Relaxed structures from a DFT study of interstitial K at the 30° Shockley partial in Si (Fd-3m)

They can include metastable forms and reference structures, such as a clean host or a free molecule. Learned potentials proposed many of the starting structures, and made any amorphous part.

The defect in the dipole's cell (KSi576, charge +1), relaxed in r2SCAN:
577
Lattice="20.5541 -18.8822 0.9265 19.5229 18.8822 -0.7957 0 0 15.3992" pbc="T T T"
Si 11.994 9.031 -0.32
Si 27.568 9.822 -0.265
Si 16.5 5.888 -0.152
Si 25.381 6.671 -0.18
Si 25.363 9.02 -0.186
Si 14.235 9.809 -0.201
Si 14.264 12.177 -0.176
Si 21.015 2.74 -0.051
Si 16.549 3.532 -0.088
Si 23.222 3.531 -0.078
Si 23.171 5.883 -0.129
Si 18.725 6.667 -0.125
Si 18.708 9.024 -0.138
Si 20.931 9.807 -0.135
Si 20.942 12.163 -0.103
Si 23.161 12.95 -0.131
Si 16.506 12.951 -0.111
Si 23.196 15.306 -0.063
Si 16.568 15.309 -0.032
Si 18.808 16.108 -0.012
Si 12.378 -0.411 0.139
Si 14.549 0.389 0.065
Si 21.113 0.387 0.055
Si 25.744 -2.754 0.249
Si 12.422 -2.778 0.266
Si 28.084 -6.658 0.398
Si 10.289 -6.035 0.436
Si 10.284 -3.727 0.437
Si 30.323 -3.453 0.445
Si 30.327 -5.845 0.496
Si 8.05 -6.728 0.556
Si 5.879 -2.772 0.672
Si 32.641 -2.74 0.878
Si 5.955 -0.391 0.85
Si 3.792 0.411 0.943
Si 39.557 -0.406 1.074
Si 37.367 0.403 1.132
Si 4.067 2.765 1.165
Si 6.335 3.531 1.244
Si 6.378 5.896 1.319
Si 33.128 3.604 1.445
Si 33.001 -0.395 1.47
Si 33.14 5.945 1.487
Si 8.627 6.649 1.517
Si 28.704 6.707 1.604
Si 28.691 9.049 1.628
Si 10.877 9.841 1.577
Si 9.187 -0.625 1.717
Si 10.949 2.695 1.679
Si 30.928 2.849 1.671
Si 13.136 5.88 1.678
Si 26.505 5.895 1.73
Si 15.359 9.029 1.737
Si 24.254 9.8 1.748
Si 24.346 2.745 1.845
Si 13.172 3.517 1.76
Si 26.545 3.541 1.777
Si 19.841 5.881 1.808
Si 15.367 6.668 1.757
Si 22.058 6.665 1.797
Si 22.038 9.018 1.786
Si 17.592 9.808 1.784
Si 24.255 12.149 1.775
Si 17.612 12.167 1.816
Si 19.84 12.953 1.831
Si 24.467 0.392 1.934
Si 17.677 2.744 1.859
Si 19.893 3.527 1.863
Si 19.893 15.31 1.905
Si 22.117 16.108 1.886
Si 15.592 -0.4 2.039
Si 22.263 -0.403 1.971
Si 28.849 -0.354 1.961
Si 11.245 0.369 2.036
Si 17.797 0.391 1.999
Si 17.969 -16.11 2.103
Si 20.196 -15.317 2.083
Si 20.172 -3.537 2.11
Si 15.723 -2.754 2.126
Si 22.389 -2.754 2.114
Si 20.243 -12.96 2.153
Si 15.827 -12.157 2.209
Si 22.473 -12.177 2.168
Si 15.822 -9.808 2.232
Si 22.487 -9.817 2.196
Si 18.038 -9.026 2.194
Si 24.72 -9.039 2.243
Si 18.013 -6.673 2.179
Si 24.708 -6.677 2.219
Si 13.57 -5.906 2.243
Si 20.231 -5.891 2.168
Si 13.525 -3.553 2.192
Si 26.899 -3.525 2.212
Si 11.388 -9.067 2.349
Si 26.94 -5.889 2.298
Si 9.17 -2.884 2.328
Si 29.123 -2.695 2.3
Si 29.202 -9.85 2.4
Si 11.375 -6.728 2.371
Si 30.959 0.609 2.424
Si 31.455 -6.657 2.464
Si 6.943 -5.956 2.499
Si 6.962 -3.617 2.547
Si 33.71 -5.918 2.674
Si 7.259 0.366 2.699
Si 33.772 -3.557 2.781
Si 36.036 -2.776 2.835
Si 2.724 -0.405 2.861
Si 0.535 0.401 2.918
Si 36.355 -0.428 3.078
Si 7.479 2.707 3.151
Si 34.224 0.414 3.275
Si 34.219 2.794 3.335
Si 32.031 6.718 3.428
Si 9.748 3.434 3.536
Si 29.794 3.713 3.545
Si 9.754 5.826 3.476
Si 29.792 6.024 3.542
Si 11.995 9.031 3.531
Si 11.988 6.649 3.576
Si 27.582 9.81 3.579
Si 14.315 2.737 3.725
Si 27.65 2.781 3.709
Si 16.494 5.884 3.698
Si 23.18 5.884 3.718
Si 18.719 6.666 3.724
Si 25.391 6.675 3.663
Si 18.708 9.023 3.711
Si 25.368 9.025 3.66
Si 14.235 9.807 3.654
Si 20.931 9.808 3.714
Si 14.262 12.174 3.686
Si 20.948 12.165 3.744
Si 16.504 12.949 3.747
Si 23.169 12.952 3.716
Si 27.69 0.418 3.838
Si 21.022 2.742 3.795
Si 16.54 3.527 3.763
Si 23.229 3.531 3.768
Si 16.564 15.308 3.833
Si 23.218 15.31 3.782
Si 18.802 16.105 3.849
Si 18.948 -0.396 3.914
Si 25.521 -0.4 3.9
Si 14.434 0.386 3.945
Si 21.151 0.39 3.89
Si 21.281 -16.113 4.001
Si 23.523 -15.32 4.024
Si 19.052 -2.749 4.024
Si 12.223 -0.429 4.045
Si 16.903 -15.301 4.057
Si 23.578 -12.961 4.096
Si 16.927 -12.947 4.118
Si 19.145 -12.166 4.088
Si 19.148 -9.811 4.115
Si 21.372 -9.031 4.118
Si 21.349 -6.675 4.102
Si 16.902 -5.891 4.105
Si 23.575 -5.897 4.128
Si 16.845 -3.539 4.051
Si 23.521 -3.541 4.06
Si 12.414 -2.774 4.122
Si 25.741 -2.746 4.099
Si 25.82 -12.186 4.161
Si 12.51 -9.833 4.246
Si 25.845 -9.819 4.181
Si 14.714 -9.028 4.166
Si 14.692 -6.679 4.156
Si 28.093 -6.659 4.249
Si 28.085 -9.039 4.297
Si 10.245 -5.915 4.292
Si 30.332 -5.84 4.348
Si 10.225 -3.554 4.3
Si 30.348 -3.451 4.287
Si 8.047 -6.726 4.405
Si 5.921 -2.791 4.514
Si 6.136 -0.429 4.638
Si 32.633 -2.735 4.681
Si 3.929 0.392 4.748
Si 30.947 0.624 4.825
Si 39.529 -0.411 4.975
Si 4.087 2.756 5.005
Si 32.999 -0.41 5.096
Si 37.349 0.398 5.052
Si 6.349 3.52 5.077
Si 6.387 5.888 5.16
Si 33.14 3.629 5.274
Si 33.144 5.964 5.334
Si 30.935 2.893 5.39
Si 8.632 6.646 5.362
Si 10.876 9.841 5.428
Si 10.922 2.68 5.544
Si 13.127 5.869 5.532
Si 28.693 6.729 5.499
Si 28.687 9.064 5.501
Si 13.157 3.501 5.614
Si 26.532 3.557 5.629
Si 26.496 5.908 5.588
Si 15.362 6.658 5.609
Si 22.059 6.666 5.641
Si 15.359 9.021 5.588
Si 22.037 9.018 5.634
Si 17.592 9.802 5.634
Si 24.252 9.8 5.595
Si 24.251 12.148 5.628
Si 28.967 -0.365 5.688
Si 17.68 2.746 5.704
Si 24.338 2.749 5.701
Si 19.894 3.529 5.708
Si 19.843 5.883 5.654
Si 17.617 12.161 5.665
Si 19.846 12.95 5.68
Si 22.13 16.107 5.728
Si 15.625 -0.4 5.842
Si 22.236 -0.402 5.844
Si 17.818 0.394 5.816
Si 24.431 0.395 5.816
Si 19.903 15.307 5.752
Si 20.194 -15.314 5.942
Si 17.97 -16.112 5.966
Si 20.242 -12.957 6.008
Si 22.471 -12.171 6.022
Si 22.488 -9.812 6.047
Si 18.041 -9.022 6.045
Si 18.013 -6.67 6.033
Si 20.23 -5.89 6.02
Si 13.531 -3.555 6.04
Si 20.171 -3.536 5.961
Si 15.727 -2.754 5.967
Si 22.386 -2.753 5.964
Si 11.088 0.348 5.986
Si 15.832 -12.148 6.056
Si 15.825 -9.8 6.083
Si 24.722 -9.033 6.094
Si 24.713 -6.671 6.068
Si 13.575 -5.907 6.085
Si 26.948 -5.881 6.143
Si 26.912 -3.513 6.057
Si 29.149 -2.694 6.13
Si 29.203 -9.853 6.249
Si 11.388 -9.065 6.174
Si 11.379 -6.729 6.172
Si 31.449 -6.658 6.315
Si 9.145 -2.874 6.306
Si 6.938 -5.96 6.353
Si 6.945 -3.623 6.425
Si 33.696 -5.904 6.526
Si 33.741 -3.537 6.617
Si 36.003 -2.767 6.687
Si 2.794 -0.406 6.666
Si 0.606 0.399 6.738
Si 7.093 0.394 6.653
Si 36.182 -0.406 6.948
Si 9.143 -0.622 6.962
Si 7.45 2.724 7.022
Si 33.982 0.422 7.077
Si 34.17 2.787 7.177
Si 9.747 5.83 7.33
Si 32.029 6.727 7.277
Si 9.733 3.442 7.392
Si 29.837 3.578 7.374
Si 29.824 5.931 7.384
Si 11.985 6.649 7.427
Si 11.995 9.028 7.379
Si 27.567 9.827 7.433
Si 27.653 2.775 7.542
Si 16.5 5.888 7.548
Si 25.375 6.681 7.513
Si 25.36 9.028 7.511
Si 14.235 9.808 7.5
Si 14.263 12.175 7.525
Si 27.815 0.425 7.597
Si 14.329 2.737 7.572
Si 21.01 2.743 7.645
Si 16.549 3.532 7.612
Si 23.216 3.535 7.616
Si 23.168 5.887 7.568
Si 18.725 6.667 7.575
Si 18.709 9.022 7.563
Si 20.933 9.806 7.566
Si 20.944 12.162 7.598
Si 23.162 12.948 7.57
Si 16.505 12.95 7.589
Si 23.199 15.304 7.638
Si 25.61 -0.396 7.714
Si 21.099 0.389 7.743
Si 16.566 15.309 7.667
Si 18.808 16.106 7.689
Si 21.298 -16.114 7.846
Si 12.379 -0.411 7.839
Si 18.899 -0.398 7.771
Si 14.55 0.39 7.765
Si 16.872 -15.313 7.907
Si 23.537 -15.322 7.865
Si 23.585 -12.963 7.941
Si 19.136 -12.171 7.94
Si 16.836 -3.537 7.902
Si 23.524 -3.537 7.906
Si 19.042 -2.75 7.873
Si 25.749 -2.745 7.941
Si 16.914 -12.956 7.967
Si 25.827 -12.193 8.005
Si 19.146 -9.814 7.965
Si 25.846 -9.824 8.029
Si 14.708 -9.029 8.017
Si 21.371 -9.031 7.969
Si 14.681 -6.68 8.009
Si 21.352 -6.675 7.95
Si 16.892 -5.89 7.956
Si 23.578 -5.894 7.976
Si 12.422 -2.778 7.965
Si 12.494 -9.811 8.097
Si 28.084 -9.041 8.146
Si 28.088 -6.66 8.098
Si 10.289 -6.035 8.136
Si 10.285 -3.727 8.136
Si 30.331 -3.447 8.137
Si 30.324 -5.838 8.199
Si 8.049 -6.725 8.255
Si 5.882 -2.775 8.373
Si 32.602 -2.723 8.536
Si 5.96 -0.393 8.554
Si 3.798 0.41 8.648
Si 39.563 -0.409 8.778
Si 37.374 0.398 8.835
Si 4.069 2.764 8.866
Si 6.336 3.53 8.944
Si 32.839 -0.384 8.984
Si 6.379 5.895 9.018
Si 33.119 3.619 9.135
Si 33.136 5.956 9.181
Si 8.628 6.648 9.217
Si 30.904 2.904 9.328
Si 28.694 6.728 9.308
Si 28.686 9.063 9.332
Si 10.877 9.838 9.276
Si 9.189 -0.625 9.418
Si 10.95 2.695 9.38
Si 13.137 5.88 9.379
Si 26.496 5.913 9.425
Si 15.359 9.03 9.438
Si 24.254 9.801 9.449
Si 24.334 2.75 9.539
Si 13.173 3.517 9.46
Si 26.527 3.564 9.46
Si 19.842 5.881 9.508
Si 15.368 6.668 9.458
Si 22.058 6.665 9.497
Si 22.039 9.017 9.487
Si 17.592 9.808 9.484
Si 24.256 12.149 9.477
Si 17.612 12.167 9.516
Si 19.841 12.952 9.531
Si 28.816 -0.382 9.575
Si 24.429 0.395 9.605
Si 17.676 2.744 9.559
Si 19.893 3.527 9.563
Si 19.893 15.309 9.605
Si 22.117 16.107 9.586
Si 15.593 -0.399 9.739
Si 22.237 -0.403 9.658
Si 11.248 0.368 9.736
Si 17.797 0.392 9.699
Si 17.971 -16.114 9.802
Si 20.196 -15.318 9.783
Si 20.168 -3.537 9.807
Si 15.723 -2.753 9.826
Si 22.382 -2.753 9.806
Si 20.243 -12.961 9.853
Si 15.825 -12.153 9.906
Si 22.472 -12.178 9.868
Si 15.822 -9.805 9.93
Si 22.486 -9.819 9.896
Si 18.038 -9.025 9.893
Si 24.719 -9.041 9.941
Si 18.012 -6.673 9.878
Si 24.705 -6.679 9.917
Si 13.57 -5.904 9.943
Si 20.229 -5.891 9.866
Si 13.526 -3.551 9.892
Si 26.894 -3.528 9.906
Si 30.879 0.63 9.851
Si 26.937 -5.891 9.994
Si 9.172 -2.885 10.029
Si 29.118 -2.704 9.983
Si 29.201 -9.852 10.099
Si 11.387 -9.062 10.051
Si 11.375 -6.725 10.073
Si 31.453 -6.662 10.157
Si 6.945 -5.958 10.202
Si 6.964 -3.619 10.248
Si 33.701 -5.908 10.366
Si 33.747 -3.543 10.446
Si 7.263 0.365 10.401
Si 36.015 -2.776 10.524
Si 2.724 -0.407 10.564
Si 0.536 0.4 10.619
Si 36.292 -0.422 10.749
Si 34.13 0.397 10.83
Si 7.48 2.707 10.852
Si 34.201 2.774 11.01
Si 32.028 6.715 11.127
Si 9.749 3.434 11.236
Si 29.782 3.72 11.228
Si 9.754 5.826 11.176
Si 29.786 6.028 11.24
Si 11.995 9.03 11.23
Si 11.989 6.649 11.277
Si 27.583 9.809 11.289
Si 27.593 0.44 11.391
Si 14.316 2.737 11.426
Si 27.629 2.801 11.383
Si 16.494 5.884 11.399
Si 23.18 5.884 11.419
Si 18.721 6.665 11.426
Si 25.39 6.678 11.366
Si 18.708 9.022 11.411
Si 25.368 9.027 11.363
Si 14.233 9.813 11.352
Si 20.932 9.807 11.415
Si 14.257 12.183 11.378
Si 20.948 12.164 11.445
Si 16.5 12.952 11.443
Si 23.17 12.951 11.417
Si 21.021 2.742 11.496
Si 16.542 3.526 11.464
Si 23.228 3.531 11.468
Si 16.554 15.311 11.522
Si 23.219 15.309 11.482
Si 18.793 16.106 11.543
Si 18.948 -0.396 11.616
Si 25.457 -0.407 11.57
Si 14.437 0.387 11.647
Si 21.15 0.39 11.592
Si 21.281 -16.114 11.7
Si 16.888 -15.311 11.748
Si 23.522 -15.321 11.724
Si 19.052 -2.75 11.723
Si 12.225 -0.428 11.747
Si 16.919 -12.955 11.813
Si 23.578 -12.962 11.796
Si 19.139 -12.171 11.786
Si 19.144 -9.815 11.814
Si 21.368 -9.035 11.817
Si 21.344 -6.679 11.8
Si 16.901 -5.892 11.805
Si 23.569 -5.902 11.825
Si 16.845 -3.54 11.751
Si 23.506 -3.546 11.754
Si 12.415 -2.774 11.823
Si 25.722 -2.749 11.783
Si 25.82 -12.188 11.86
Si 12.508 -9.835 11.947
Si 25.843 -9.821 11.88
Si 14.713 -9.029 11.866
Si 14.691 -6.68 11.856
Si 28.09 -6.662 11.944
Si 28.084 -9.042 11.995
Si 10.245 -5.915 11.995
Si 30.33 -5.846 12.041
Si 10.226 -3.554 12.001
Si 30.344 -3.457 11.968
Si 8.047 -6.726 12.11
Si 5.921 -2.792 12.215
Si 6.136 -0.43 12.338
Si 30.871 0.607 12.25
Si 32.629 -2.729 12.367
Si 3.929 0.392 12.448
Si 32.966 -0.382 12.707
Si 39.501 -0.408 12.661
Si 37.31 0.4 12.724
Si 4.087 2.756 12.704
Si 6.349 3.52 12.777
Si 6.387 5.889 12.859
Si 30.92 2.837 13.047
Si 33.126 3.596 12.959
Si 33.136 5.938 13.028
Si 8.632 6.647 13.062
Si 10.876 9.842 13.127
Si 28.805 -0.374 13.198
Si 10.922 2.681 13.244
Si 13.127 5.87 13.232
Si 28.7 6.711 13.21
Si 28.691 9.051 13.208
Si 13.158 3.502 13.314
Si 26.534 3.55 13.327
Si 26.498 5.902 13.289
Si 15.361 6.66 13.308
Si 22.06 6.664 13.343
Si 15.358 9.024 13.285
Si 22.038 9.017 13.335
Si 17.591 9.804 13.333
Si 24.253 9.798 13.299
Si 24.251 12.146 13.33
Si 17.682 2.745 13.406
Si 24.338 2.747 13.402
Si 19.897 3.528 13.41
Si 19.844 5.882 13.355
Si 17.615 12.163 13.362
Si 19.844 12.952 13.378
Si 19.899 15.309 13.447
Si 22.126 16.109 13.426
Si 15.628 -0.401 13.544
Si 22.238 -0.404 13.548
Si 17.823 0.393 13.521
Si 24.433 0.394 13.519
Si 20.187 -15.317 13.638
Si 17.958 -16.113 13.659
Si 20.237 -12.96 13.705
Si 22.467 -12.175 13.721
Si 22.484 -9.816 13.746
Si 18.036 -9.028 13.744
Si 18.01 -6.675 13.733
Si 20.227 -5.893 13.72
Si 13.532 -3.556 13.741
Si 20.168 -3.539 13.662
Si 26.873 -3.528 13.748
Si 15.729 -2.755 13.668
Si 22.384 -2.756 13.665
Si 11.088 0.349 13.686
Si 15.823 -12.16 13.752
Si 15.82 -9.81 13.781
Si 24.718 -9.039 13.793
Si 24.705 -6.677 13.766
Si 13.575 -5.909 13.786
Si 26.939 -5.892 13.838
Si 29.097 -2.711 13.78
Si 29.202 -9.852 13.947
Si 11.389 -9.07 13.877
Si 11.379 -6.733 13.874
Si 31.451 -6.656 14.008
Si 9.144 -2.874 14.006
Si 6.937 -5.959 14.056
Si 6.945 -3.622 14.127
Si 33.695 -5.898 14.224
Si 33.74 -3.527 14.315
Si 36.005 -2.77 14.384
Si 2.782 -0.404 14.36
Si 0.59 0.4 14.427
Si 7.093 0.395 14.352
Si 36.176 -0.409 14.635
Si 9.142 -0.621 14.661
Si 7.45 2.725 14.721
Si 33.98 0.418 14.785
Si 34.167 2.784 14.875
K 30.905 -0.329 15.031
Si 9.746 5.831 15.029
Si 32.034 6.708 14.977
Si 9.733 3.443 15.092
Si 29.857 3.509 15.082
Si 29.84 5.883 15.087
Si 11.985 6.65 15.127
Si 27.653 2.759 15.241
Si 27.813 0.411 15.288
Si 14.329 2.737 15.272
Si 25.611 -0.408 15.425
Si 21.293 -16.114 15.542
Si 18.909 -0.399 15.477
Si 16.869 -15.313 15.604
Si 23.533 -15.322 15.563
Si 23.583 -12.963 15.639
Si 19.134 -12.173 15.638
Si 16.837 -3.539 15.603
Si 23.519 -3.541 15.608
Si 19.044 -2.752 15.576
Si 16.911 -12.957 15.666
Si 25.826 -12.192 15.704
Si 19.145 -9.816 15.665
Si 25.845 -9.823 15.728
Si 14.707 -9.036 15.716
Si 21.369 -9.034 15.668
Si 14.681 -6.685 15.709
Si 21.35 -6.677 15.651
Si 16.891 -5.893 15.656
Si 23.577 -5.898 15.677
Si 12.494 -9.825 15.797
Si 28.085 -9.04 15.845
